Relaxed point defects in Mg3Zn11O14 (Cm)

Each is one defect in a periodic cell, named by the atoms that it adds and removes. Nearby atoms may have rearranged, and its site needn't be the most stable one. Unless it was free, the lattice is the bulk crystal's, which may come from another functional.

One O vacancy (Mg12O55Zn44, charge +2), relaxed in r2SCAN+rVV10:
111
Lattice="11.1986 0 -0.0002 5.5992 0 10.3499 2.7996 -11.3143 5.175" pbc="T T T"
O 12.101 -3.241 1.949
O 6.557 -3.242 1.984
O 3.768 -1.614 1.998
O 9.318 -1.649 1.988
O 6.546 0 2.004
Zn 1.857 -4.904 2.55
Zn 7.485 -4.873 2.569
Mg 4.719 -3.256 2.564
Mg 10.256 -3.254 2.587
Zn 2.057 -1.968 2.709
Zn 7.423 -1.638 2.654
Zn 4.691 0.001 2.666
Zn 9.85 0.001 2.715
O 13.057 -8.081 4.545
O 10.274 -6.455 4.55
O 4.666 -6.448 4.538
O 7.472 -4.848 4.548
O 13.06 -4.828 4.524
O 4.659 -3.219 4.52
O 10.271 -3.227 4.539
O 4.687 -9.664 4.561
O 10.249 -9.71 4.587
O 7.478 -8.079 4.572
O 7.461 -1.58 4.637
O 13.051 -1.594 4.558
Zn 3.726 -8.053 5.14
Mg 9.333 -11.313 5.213
Zn 6.547 -9.693 5.182
Zn 12.113 -9.679 5.174
Zn 9.354 -8.065 5.182
Zn 6.53 -6.461 5.162
Zn 12.136 -6.451 5.168
Zn 3.726 -4.839 5.154
Zn 9.335 -4.849 5.173
Zn 6.527 -3.251 5.157
Zn 12.116 -3.252 5.208
Zn 3.743 -1.625 5.194
Zn 9.344 -1.644 5.204
O 14.901 -8.073 7.124
O 6.522 -6.501 7.139
O 12.146 -6.465 7.136
O 9.333 -4.827 7.146
O 14.923 -4.823 7.123
O 6.497 -3.266 7.135
O 6.568 -9.699 7.173
O 12.118 -9.663 7.163
O 9.357 -8.07 7.159
O 12.118 -3.232 7.159
O 9.375 -1.631 7.167
O 14.902 -1.648 7.156
O 6.527 0.001 7.392
Mg 7.518 -8.057 7.739
Zn 4.657 -6.409 7.725
Zn 10.285 -6.438 7.744
Zn 7.463 -4.881 7.732
Zn 7.529 -1.745 7.72
Zn 4.511 0.001 7.743
Zn 10.222 -9.676 7.828
Mg 13.057 -8.059 7.763
Zn 13.065 -4.847 7.75
Mg 4.651 -3.239 7.762
Mg 10.28 -3.249 7.789
Zn 13.035 -1.622 7.794
Zn 4.858 -9.345 7.885
Mg 6.536 0.001 9.603
O 13.085 -11.313 9.739
O 15.852 -9.717 9.735
O 7.458 -8.092 9.695
O 13.07 -8.085 9.715
O 10.271 -6.463 9.723
O 15.859 -6.484 9.699
O 7.466 -4.864 9.712
O 13.072 -4.857 9.725
O 10.277 -3.232 9.747
O 15.857 -3.232 9.719
O 7.487 -1.649 9.737
O 7.503 -11.313 9.819
O 10.259 -9.732 9.811
O 13.049 -1.602 9.761
O 15.83 0.001 9.753
Zn 9.326 -8.06 10.332
Zn 6.526 -6.472 10.329
Zn 12.134 -6.463 10.347
Zn 9.33 -4.85 10.337
Zn 14.934 -4.86 10.342
Zn 6.525 -3.26 10.314
Zn 14.913 -1.634 10.349
Mg 14.93 -11.312 10.371
Zn 6.544 -9.686 10.371
Zn 12.142 -9.668 10.379
Zn 14.916 -8.059 10.383
Zn 12.153 -3.246 10.356
Zn 9.346 -1.617 10.356
Mg 9.337 -11.313 10.515
O 14.929 -11.313 12.317
O 12.174 -9.681 12.342
O 17.703 -9.664 12.332
O 14.917 -8.08 12.334
O 9.296 -8.046 12.31
O 12.132 -6.484 12.321
O 17.722 -6.49 12.298
O 9.321 -4.811 12.313
O 14.945 -4.848 12.31
Zn 10.329 -9.567 12.895
Mg 7.451 -8.073 12.938
Zn 15.865 -6.466 12.924
Zn 10.262 -6.431 12.907
Zn 13.07 -11.313 12.976
Zn 15.835 -9.689 12.969
Mg 13.078 -8.062 12.963
O 13.079 -11.312 14.946

One interstitial O atom (Mg12O57Zn44, charge -2), relaxed in r2SCAN+rVV10:
113
Lattice="11.1986 0 -0.0002 5.5992 0 10.3499 2.7996 -11.3143 5.175" pbc="T T T"
O 6.564 -0.011 1.939
O 6.482 -3.253 1.991
O 12.128 -3.247 1.984
O 3.737 -1.622 1.953
O 9.309 -1.73 2.082
Zn 1.849 -1.575 2.523
Zn 10.241 -0.029 2.48
Zn 1.852 -4.896 2.591
Zn 7.472 -4.855 2.571
Mg 10.294 -3.293 2.641
Mg 4.633 -3.218 2.615
Zn 7.439 -1.642 2.605
Zn 4.691 -0.023 2.581
O 10.324 -9.71 4.521
O 7.587 -8.033 4.531
O 4.661 -6.486 4.547
O 10.226 -6.378 4.549
O 13.065 -1.55 4.519
O 4.684 -0.004 4.54
O 7.419 -4.834 4.553
O 13.08 -4.732 4.561
O 4.637 -3.212 4.572
O 10.272 -3.225 4.594
O 7.446 -1.623 4.566
O 4.995 -9.699 4.745
O 12.928 -7.809 4.747
Zn 12.292 -9.725 5.049
Zn 3.689 -8.201 5.064
Zn 9.461 -8.074 5.15
Zn 6.789 -9.691 5.241
Zn 6.524 -6.5 5.154
Zn 3.739 -4.878 5.179
Zn 9.266 -4.809 5.195
Zn 6.502 -3.222 5.202
Zn 12.152 -3.142 5.19
Zn 3.716 -1.572 5.21
Zn 9.321 -1.584 5.155
Zn 12.049 -6.242 5.266
O 14.912 -11.302 7.043
O 12.154 -9.691 7.086
O 9.359 -8.063 7.128
O 14.926 -8.071 7.1
O 6.548 -6.478 7.132
O 9.352 -1.632 7.137
O 6.575 -0.086 7.053
O 12.091 -0.003 7.087
O 6.63 -9.68 7.214
O 12.11 -6.38 7.241
O 9.303 -4.815 7.167
O 14.949 -4.824 7.157
O 6.509 -3.255 7.169
O 12.129 -3.199 7.164
O 14.947 -1.583 7.175
Zn 4.698 -9.699 7.62
Mg 13.055 -8.056 7.641
Zn 10.313 -9.692 7.711
Zn 4.667 -6.483 7.723
Zn 7.476 -1.628 7.747
Mg 7.51 -8.053 7.752
Zn 10.24 -6.434 7.775
Zn 7.434 -4.857 7.794
Zn 13.095 -4.79 7.794
Mg 4.659 -3.203 7.777
Mg 10.269 -3.223 7.757
Zn 13.084 -1.567 7.771
O 15.845 -9.71 9.631
O 13.041 -8.093 9.643
O 13.057 -11.304 9.68
O 10.253 -9.711 9.681
O 7.483 -8.069 9.687
O 15.892 -6.516 9.716
O 10.25 -6.44 9.739
O 15.87 -3.355 9.725
O 10.206 -3.234 9.715
O 13 -1.7 9.736
O 7.432 -1.562 9.727
O 10.393 -0.037 9.725
O 7.435 -4.859 9.769
O 13.069 -4.859 9.773
O 15.692 -0.313 9.928
Mg 9.332 -11.31 10.323
Mg 14.91 -11.278 10.294
Zn 6.511 -9.687 10.285
Zn 12.105 -9.698 10.335
Zn 9.339 -8.096 10.341
Zn 14.91 -8.121 10.283
Zn 12.123 -6.499 10.325
Zn 9.301 -1.562 10.321
Mg 12.242 -0.019 10.33
Zn 6.547 -6.51 10.411
Zn 14.943 -4.941 10.375
Zn 9.298 -4.848 10.38
Zn 12.055 -3.279 10.365
Zn 6.532 -3.19 10.351
Zn 14.82 -1.868 10.456
O 17.644 -9.672 12.214
O 12.079 -9.684 12.316
O 14.875 -8.086 12.27
O 9.358 -8.005 12.258
O 12.152 -6.473 12.307
O 14.954 -4.879 12.348
O 9.325 -4.815 12.346
O 17.771 -6.557 12.378
Zn 13.021 -11.291 12.931
Zn 15.846 -9.698 12.89
Mg 13.038 -8.096 12.93
Zn 15.887 -6.532 12.928
Zn 10.273 -6.45 12.913
Zn 7.495 -11.233 13.053
Zn 10.168 -9.707 13.058
Mg 7.543 -8.225 13.094
O 8.401 -9.741 14.078
Mg 9.233 -11.167 15.362

One interstitial O atom (Mg12O57Zn44, charge -1, atomic moments summing to 0.9 μB), relaxed in r2SCAN+rVV10:
113
Lattice="11.1986 0 -0.0002 5.5992 0 10.3499 2.7996 -11.3143 5.175" pbc="T T T"
O 6.553 -0.009 1.945
O 6.496 -3.248 1.981
O 12.129 -3.244 1.973
O 9.328 -1.691 2.03
O 3.732 -1.623 1.954
Zn 1.85 -1.582 2.534
Zn 10.247 -0.009 2.524
Zn 1.855 -4.89 2.579
Zn 7.474 -4.855 2.567
Mg 10.29 -3.273 2.621
Mg 4.642 -3.224 2.598
Zn 7.455 -1.639 2.589
Zn 4.676 -0.017 2.575
O 10.297 -9.701 4.542
O 7.555 -8.038 4.533
O 10.241 -6.395 4.55
O 7.438 -4.838 4.546
O 7.462 -1.624 4.548
O 13.063 -1.557 4.525
O 4.666 -6.465 4.551
O 13.072 -4.756 4.555
O 4.652 -3.21 4.557
O 10.271 -3.223 4.576
O 4.928 -9.648 4.68
O 12.973 -7.867 4.722
Zn 12.219 -9.685 5.108
Zn 3.714 -8.127 5.126
Mg 6.538 -0.005 5.121
Zn 6.739 -9.679 5.226
Zn 9.422 -8.059 5.166
Zn 6.532 -6.479 5.165
Zn 12.068 -6.287 5.249
Zn 3.736 -4.853 5.171
Zn 9.284 -4.815 5.19
Zn 6.52 -3.225 5.181
Zn 12.147 -3.157 5.184
Zn 3.722 -1.582 5.183
Zn 9.326 -1.592 5.16
O 14.91 -11.298 7.05
O 6.571 -0.086 7.037
O 12.149 -9.683 7.111
O 9.341 -8.069 7.139
O 14.926 -8.076 7.13
O 6.542 -6.483 7.14
O 14.941 -4.833 7.15
O 9.35 -1.636 7.139
O 12.095 -0.001 7.107
O 6.593 -9.681 7.187
O 12.113 -6.405 7.224
O 9.314 -4.826 7.163
O 6.515 -3.258 7.153
O 12.127 -3.205 7.158
O 14.949 -1.6 7.159
Zn 4.684 -9.703 7.681
Zn 10.295 -9.692 7.724
Mg 13.057 -8.056 7.691
Zn 4.668 -6.473 7.74
Zn 7.477 -1.639 7.738
Mg 7.493 -8.064 7.764
Zn 10.242 -6.447 7.777
Zn 7.445 -4.862 7.777
Zn 13.084 -4.803 7.783
Mg 4.665 -3.222 7.758
Mg 10.269 -3.231 7.757
Zn 13.079 -1.579 7.758
O 7.48 -11.312 9.712
O 13.065 -11.304 9.698
O 10.258 -9.708 9.695
O 15.852 -9.712 9.672
O 7.482 -8.079 9.707
O 13.054 -8.088 9.677
O 10.253 -6.452 9.748
O 15.89 -6.502 9.728
O 15.867 -3.309 9.714
O 10.214 -3.23 9.716
O 13.002 -1.671 9.729
O 7.421 -1.556 9.719
O 10.344 -0.022 9.733
O 7.44 -4.857 9.756
O 13.073 -4.85 9.763
O 15.679 -0.223 9.859
Mg 14.915 -11.288 10.318
Zn 6.52 -9.692 10.31
Zn 12.113 -9.695 10.337
Zn 14.923 -8.109 10.314
Zn 12.129 -6.483 10.335
Zn 6.536 -3.2 10.343
Zn 9.291 -1.578 10.326
Mg 12.198 -0.011 10.334
Zn 9.341 -8.097 10.356
Zn 6.551 -6.501 10.407
Zn 14.947 -4.912 10.367
Zn 9.304 -4.849 10.371
Zn 12.068 -3.268 10.358
Zn 14.823 -1.817 10.418
O 12.093 -9.689 12.32
O 17.666 -9.701 12.26
O 9.359 -8.051 12.3
O 14.892 -8.086 12.293
O 12.146 -6.474 12.313
O 14.956 -4.866 12.34
O 9.33 -4.828 12.339
O 17.778 -6.561 12.376
Zn 13.025 -11.305 12.934
Zn 15.843 -9.699 12.91
Mg 13.046 -8.09 12.929
Zn 10.272 -6.457 12.916
Zn 15.892 -6.512 12.925
Zn 7.492 -11.285 12.988
Zn 10.211 -9.737 13.005
Mg 7.532 -8.218 13.08
O 8.434 -9.838 14.074
Mg 9.253 -11.191 15.397

One interstitial Mg atom (Mg13O56Zn44, charge +2), relaxed in r2SCAN+rVV10:
113
Lattice="11.1986 0 -0.0002 5.5992 0 10.3499 2.7996 -11.3143 5.175" pbc="T T T"
Mg 0.938 -0.023 0.012
O 6.525 -3.264 1.97
O 12.114 -3.241 1.982
O 9.313 -1.678 1.957
O 3.755 -1.622 1.963
O 12.142 -0.026 1.958
Zn 10.274 -0.078 2.507
Zn 7.461 -4.881 2.554
Zn 1.847 -4.844 2.596
Mg 10.257 -3.265 2.587
Mg 4.672 -3.214 2.585
Zn 1.887 -1.634 2.585
Zn 7.464 -1.63 2.592
Zn 4.637 -0.002 2.621
O 7.476 -4.868 4.524
O 10.264 -3.296 4.546
O 4.694 -3.229 4.54
O 10.364 -0.203 4.502
O 4.646 -9.7 4.603
O 10.279 -9.68 4.626
O 13.093 -8.083 4.557
O 4.662 -6.48 4.599
O 10.294 -6.493 4.61
O 13.078 -4.864 4.576
O 7.456 -1.572 4.569
O 13.113 -1.641 4.556
O 7.481 -8.085 4.658
Mg 9.322 -11.271 5.213
Zn 6.51 -9.724 5.213
Zn 12.15 -9.684 5.226
Zn 12.164 -6.475 5.221
Zn 6.529 -6.438 5.208
Zn 9.334 -4.891 5.203
Zn 3.746 -4.82 5.183
Zn 6.559 -3.233 5.162
Zn 12.137 -3.232 5.152
Zn 9.303 -1.729 5.185
Zn 3.765 -1.623 5.191
Mg 12.179 -0.075 5.193
Zn 3.729 -8.083 5.262
Zn 9.368 -8.078 5.281
O 14.96 -4.817 7.143
O 6.544 -3.236 7.133
O 12.099 -3.184 7.128
O 9.326 -11.297 7.19
O 6.49 -9.718 7.167
O 12.142 -9.703 7.238
O 14.887 -8.089 7.223
O 12.15 -6.461 7.226
O 6.495 -6.443 7.16
O 9.346 -4.855 7.19
O 9.342 -1.589 7.152
O 14.928 -1.62 7.166
O 6.512 -0.018 7.15
O 9.293 -8.079 7.284
Mg 7.37 -8.081 7.689
Zn 13.088 -4.773 7.657
Zn 4.633 -9.723 7.795
Zn 10.271 -9.703 7.814
Mg 13.046 -8.082 7.841
Zn 4.632 -6.454 7.772
Zn 10.28 -6.457 7.804
Zn 7.461 -4.848 7.763
Mg 4.692 -3.215 7.754
Mg 10.259 -3.216 7.759
Zn 7.473 -1.633 7.764
Zn 13.055 -1.586 7.766
Zn 4.634 -0.003 7.796
O 7.219 -8.08 9.649
O 7.483 -4.886 9.747
O 13.172 -4.637 9.653
O 10.267 -3.258 9.723
O 15.929 -3.195 9.712
O 7.487 -1.602 9.732
O 13.058 -1.531 9.74
O 7.48 -11.279 9.77
O 15.764 -9.719 9.767
O 15.765 -6.472 9.75
O 10.322 -9.588 9.878
O 12.907 -8.084 9.853
O 10.346 -6.579 9.866
Zn 8.998 -8.06 10.133
Zn 12.285 -9.988 10.208
Zn 12.321 -6.173 10.206
Zn 9.346 -1.609 10.343
Zn 14.926 -1.617 10.328
Mg 9.335 -11.281 10.37
Zn 6.424 -9.742 10.384
Zn 14.89 -8.094 10.411
Zn 6.421 -6.415 10.372
Zn 9.345 -4.869 10.366
Zn 15.013 -4.776 10.367
Zn 6.59 -3.227 10.361
Zn 12.123 -3.119 10.354
Mg 11.176 -8.078 11.184
O 9.423 -8.075 12.212
O 12.087 -6.589 12.242
O 14.918 -11.265 12.321
O 17.765 -9.667 12.345
O 12.081 -9.567 12.252
O 17.766 -6.493 12.332
O 14.93 -4.885 12.329
O 9.326 -4.815 12.334
O 14.949 -8.082 12.373
Zn 13.049 -11.272 12.925
Mg 7.531 -8.079 12.941
Zn 10.207 -9.794 13.038
Zn 15.908 -9.691 12.996
Zn 15.906 -6.473 12.978
Zn 10.205 -6.367 13.035
Mg 13.165 -8.079 13.077
O 13.077 -11.29 14.892
O 18.68 -11.296 14.947

One interstitial Zn atom (Mg12O56Zn45, charge +2), loosely relaxed in r2SCAN+rVV10:
113
Lattice="11.1986 0 -0.0002 5.5992 0 10.3499 2.7996 -11.3143 5.175" pbc="T T T"
Mg 0.936 -0.024 0.023
O 6.519 -3.257 1.968
O 12.115 -3.236 1.98
O 9.314 -1.674 1.961
O 3.749 -1.621 1.965
O 12.139 -0.023 1.967
Zn 10.271 -0.071 2.514
Zn 1.846 -4.84 2.592
Zn 7.474 -4.846 2.569
Mg 10.262 -3.259 2.585
Mg 4.67 -3.21 2.587
Zn 1.886 -1.632 2.589
Zn 7.463 -1.629 2.592
Zn 4.637 -0.002 2.618
O 7.474 -4.865 4.533
O 10.266 -3.286 4.543
O 4.69 -3.231 4.54
O 10.351 -0.171 4.51
O 4.648 -9.705 4.613
O 10.276 -9.687 4.621
O 13.088 -8.082 4.562
O 4.663 -6.475 4.606
O 10.291 -6.489 4.605
O 13.078 -4.862 4.572
O 7.455 -1.585 4.567
O 13.104 -1.637 4.56
O 7.483 -8.086 4.657
Mg 9.323 -11.282 5.206
Zn 6.515 -9.721 5.214
Zn 12.148 -9.69 5.215
Zn 12.16 -6.47 5.217
Zn 6.533 -6.442 5.21
Zn 9.335 -4.883 5.197
Zn 3.742 -4.817 5.193
Zn 6.553 -3.236 5.169
Zn 12.136 -3.233 5.156
Zn 9.307 -1.712 5.178
Zn 3.757 -1.625 5.19
Mg 12.172 -0.064 5.189
Zn 3.73 -8.082 5.252
Zn 9.37 -8.08 5.269
O 6.538 -3.236 7.138
O 12.101 -3.189 7.131
O 9.337 -1.597 7.148
O 6.513 -0.019 7.146
O 9.322 -11.306 7.178
O 6.496 -9.714 7.169
O 12.143 -9.701 7.223
O 14.898 -8.088 7.212
O 12.15 -6.461 7.217
O 6.502 -6.449 7.162
O 9.34 -4.846 7.179
O 14.957 -4.82 7.151
O 14.932 -1.623 7.164
O 9.298 -8.078 7.267
Mg 7.382 -8.082 7.7
Zn 13.085 -4.778 7.667
Zn 4.638 -9.72 7.794
Zn 10.269 -9.709 7.781
Mg 13.054 -8.081 7.811
Zn 4.639 -6.456 7.772
Zn 10.275 -6.449 7.772
Zn 7.459 -4.848 7.76
Mg 4.688 -3.218 7.759
Mg 10.259 -3.217 7.756
Zn 7.471 -1.636 7.766
Zn 13.063 -1.595 7.764
Zn 4.635 -0.006 7.794
O 7.254 -8.087 9.662
O 7.479 -4.875 9.743
O 13.153 -4.673 9.667
O 10.269 -3.244 9.718
O 15.917 -3.2 9.716
O 7.482 -1.601 9.734
O 13.06 -1.543 9.737
O 7.475 -11.289 9.766
O 15.778 -9.717 9.766
O 10.303 -9.628 9.837
O 12.955 -8.079 9.818
O 10.32 -6.54 9.827
O 15.79 -6.467 9.75
Zn 9.046 -8.067 10.129
Zn 12.269 -9.939 10.187
Zn 12.284 -6.214 10.208
Zn 9.342 -1.607 10.346
Zn 14.926 -1.616 10.334
Mg 9.327 -11.302 10.366
Zn 6.436 -9.743 10.383
Zn 14.912 -8.087 10.406
Zn 6.449 -6.421 10.37
Zn 9.337 -4.844 10.357
Zn 15 -4.787 10.364
Zn 6.578 -3.225 10.36
Zn 12.127 -3.135 10.351
Zn 11.165 -8.078 11.265
O 14.926 -11.274 12.319
O 17.76 -9.674 12.346
O 12.098 -9.593 12.281
O 9.391 -8.076 12.25
O 12.099 -6.564 12.282
O 17.763 -6.487 12.334
O 14.933 -4.879 12.33
O 9.324 -4.808 12.325
O 14.951 -8.083 12.369
Zn 13.069 -11.309 12.934
Mg 7.501 -8.08 12.949
Zn 15.904 -9.696 12.991
Zn 15.902 -6.47 12.973
Zn 10.192 -6.35 13.045
Zn 10.206 -9.809 13.052
Mg 13.171 -8.08 13.08
O 13.076 -11.292 14.895
O 18.682 -11.3 14.943

O in place of one Mg atom (Mg11O57Zn44, charge +2), loosely relaxed in r2SCAN+rVV10:
112
Lattice="11.1986 0 -0.0002 5.5992 0 10.3499 2.7996 -11.3143 5.175" pbc="T T T"
Mg 6.565 -0.017 0.007
O 12.12 -3.216 1.947
O 6.534 -3.245 1.969
O 3.763 -1.62 1.962
O 9.362 -1.634 1.956
O 6.553 0 1.971
Zn 1.915 -1.658 2.522
Zn 7.468 -4.86 2.579
Zn 1.865 -4.845 2.564
Mg 4.681 -3.244 2.572
Mg 10.272 -3.247 2.577
Zn 7.481 -1.635 2.567
Zn 4.684 -0.007 2.597
O 13.021 -8.071 4.548
O 13.061 -4.841 4.545
O 4.662 -3.241 4.531
O 10.27 -3.233 4.537
O 7.472 -1.621 4.542
O 13.044 -1.576 4.476
O 10.31 -0.001 4.492
O 10.214 -9.687 4.57
O 7.405 -8.117 4.563
O 4.646 -6.52 4.566
O 10.233 -6.466 4.551
O 7.453 -4.868 4.56
O 4.661 -0.007 4.561
O 4.547 -9.888 4.991
Zn 3.712 -1.627 5.146
Zn 9.336 -1.612 5.143
Mg 6.514 -0.038 5.133
Zn 12.083 -9.676 5.187
Zn 9.305 -8.066 5.185
Zn 6.517 -6.469 5.194
Zn 12.092 -6.432 5.177
Zn 3.731 -4.85 5.162
Zn 9.324 -4.838 5.17
Zn 6.536 -3.236 5.16
Zn 12.141 -3.212 5.154
Zn 6.639 -9.755 5.254
Zn 3.606 -7.995 5.257
O 3.88 -11.058 5.429
O 3.821 -11.155 6.936
O 12.129 -6.465 7.147
O 9.334 -4.831 7.146
O 14.929 -4.831 7.13
O 6.522 -3.229 7.133
O 12.126 -3.219 7.127
O 9.336 -1.608 7.119
O 14.93 -1.625 7.119
O 6.498 -0.041 7.114
O 12.136 -0.004 7.136
O 6.581 -9.667 7.195
O 12.133 -9.658 7.162
O 9.329 -8.074 7.16
O 14.897 -8.033 7.196
O 6.536 -6.472 7.162
Zn 12.984 -11.302 7.707
Zn 7.466 -4.838 7.743
Zn 13.062 -4.84 7.733
Mg 4.663 -3.229 7.733
Mg 10.267 -3.222 7.738
Zn 10.257 -9.686 7.783
Zn 4.751 -9.535 7.807
Mg 13.041 -8.055 7.805
Mg 7.495 -8.046 7.795
Zn 10.265 -6.45 7.75
Zn 4.674 -6.413 7.774
Zn 7.472 -1.617 7.757
Zn 13.079 -1.623 7.763
Zn 4.648 -0.004 7.778
Zn 10.276 -0.018 7.77
O 15.857 -9.71 9.731
O 10.265 -6.469 9.739
O 15.866 -6.478 9.745
O 7.47 -4.863 9.728
O 13.069 -4.874 9.717
O 10.299 -3.25 9.709
O 15.863 -3.255 9.701
O 7.585 -1.796 9.658
O 13.062 -1.64 9.737
O 10.299 -0.021 9.747
O 10.257 -9.72 9.782
O 7.473 -8.08 9.753
O 13.056 -8.097 9.76
Zn 12.143 -9.729 10.34
Zn 14.929 -4.859 10.348
Zn 9.337 -4.845 10.34
Zn 6.524 -3.238 10.321
Zn 9.359 -1.637 10.344
Zn 14.941 -1.645 10.328
Mg 14.939 -11.312 10.358
Zn 6.535 -9.705 10.356
Zn 9.34 -8.072 10.362
Zn 14.93 -8.082 10.373
Zn 6.529 -6.465 10.36
Zn 12.131 -6.469 10.367
Zn 12.153 -3.265 10.352
O 17.733 -9.691 12.324
O 14.906 -8.095 12.341
O 12.127 -6.487 12.338
O 17.728 -6.468 12.33
O 9.337 -4.846 12.317
O 14.932 -4.843 12.317
O 12.112 -9.713 12.359
O 9.316 -8.11 12.375
Zn 10.237 -9.749 12.737
Zn 15.87 -9.698 12.948
Mg 7.442 -8.078 12.938
Mg 13.05 -8.093 12.945
Zn 10.261 -6.464 12.928
Zn 15.854 -6.47 12.92
O 18.439 -11.303 14.855

O in place of one Mg atom (Mg11O57Zn44, charge -2), relaxed in r2SCAN+rVV10:
112
Lattice="11.1986 0 -0.0002 5.5992 0 10.3499 2.7996 -11.3143 5.175" pbc="T T T"
O 6.537 -0.015 1.927
O 6.509 -3.268 1.963
O 12.108 -3.298 1.992
O 3.758 -1.651 1.962
O 9.291 -1.677 1.976
Zn 1.883 -1.676 2.544
Zn 1.862 -4.887 2.601
Zn 7.45 -4.865 2.598
Mg 4.658 -3.261 2.567
Mg 10.264 -3.24 2.599
Zn 7.436 -1.647 2.578
Zn 4.649 -0.017 2.567
Zn 10.179 -0.022 2.556
O 12.072 -0.079 2.668
O 4.992 -9.424 4.419
O 10.252 -9.699 4.512
O 13.024 -8.058 4.529
O 7.535 -8.038 4.536
O 4.679 -3.26 4.521
O 7.423 -1.636 4.546
O 4.678 -0.02 4.533
O 4.633 -6.47 4.595
O 10.27 -6.441 4.56
O 7.448 -4.872 4.573
O 13.062 -4.873 4.58
O 10.246 -3.245 4.558
O 13.111 -1.722 4.59
O 10.143 -0.008 4.601
Mg 12.127 -0.008 4.811
Mg 6.517 -0.021 5.144
Zn 6.751 -9.741 5.167
Zn 12.18 -9.724 5.166
Zn 9.393 -8.087 5.165
Zn 6.505 -6.501 5.182
Zn 12.119 -6.468 5.202
Zn 9.311 -4.852 5.19
Zn 3.729 -4.837 5.196
Zn 6.523 -3.252 5.193
Zn 12.117 -3.253 5.199
Zn 3.745 -1.635 5.175
Zn 9.287 -1.635 5.191
Zn 3.632 -8.051 5.282
O 4.059 -10.068 5.448
O 12.146 -0.005 6.938
O 6.592 -9.691 7.113
O 9.314 -8.079 7.147
O 14.949 -1.651 7.132
O 6.513 -0.022 7.086
O 12.112 -9.666 7.156
O 6.534 -6.472 7.157
O 12.116 -6.482 7.176
O 9.32 -4.838 7.164
O 14.928 -4.81 7.167
O 12.091 -3.252 7.173
O 6.508 -3.232 7.151
O 9.317 -1.64 7.156
O 14.882 -7.976 7.253
Zn 4.62 -9.756 7.481
Zn 13.064 -1.586 7.682
Zn 10.314 -0.018 7.66
Zn 10.25 -9.706 7.752
Mg 7.455 -8.08 7.76
Mg 13.043 -8.084 7.814
Zn 10.244 -6.463 7.762
Zn 4.674 -6.421 7.799
Zn 13.057 -4.85 7.761
Zn 7.445 -4.833 7.773
Mg 4.667 -3.22 7.791
Mg 10.241 -3.229 7.789
Zn 7.442 -1.585 7.842
Zn 4.668 -0.013 7.803
O 10.225 -9.713 9.729
O 15.905 -9.637 9.663
O 7.477 -8.085 9.711
O 10.252 -6.467 9.742
O 7.451 -4.888 9.743
O 13.061 -4.886 9.744
O 10.268 -3.265 9.742
O 15.858 -3.281 9.742
O 7.542 -1.752 9.721
O 13.04 -1.67 9.676
O 10.377 -0.044 9.664
O 15.61 -0.041 9.668
O 13.037 -8.078 9.768
O 15.863 -6.448 9.775
Zn 6.509 -9.716 10.31
Zn 14.949 -8.111 10.32
Zn 12.129 -3.254 10.329
Zn 9.32 -1.578 10.324
Zn 14.934 -1.65 10.342
Mg 12.217 -0.032 10.309
Zn 12.095 -9.697 10.365
Zn 9.325 -8.086 10.352
Zn 6.531 -6.491 10.363
Zn 12.106 -6.469 10.387
Zn 14.914 -4.857 10.39
Zn 9.303 -4.845 10.363
Zn 6.536 -3.209 10.362
O 12.137 -9.687 12.337
O 17.75 -9.697 12.28
O 9.313 -8.113 12.323
O 14.923 -8.089 12.313
O 17.736 -6.505 12.337
O 9.331 -4.879 12.342
O 12.114 -6.491 12.358
O 14.921 -4.851 12.363
Zn 10.247 -9.775 12.891
Zn 15.875 -9.749 12.865
Mg 7.458 -8.116 12.931
Mg 13.077 -8.092 12.931
Zn 15.862 -6.487 12.926
Zn 10.241 -6.513 12.971
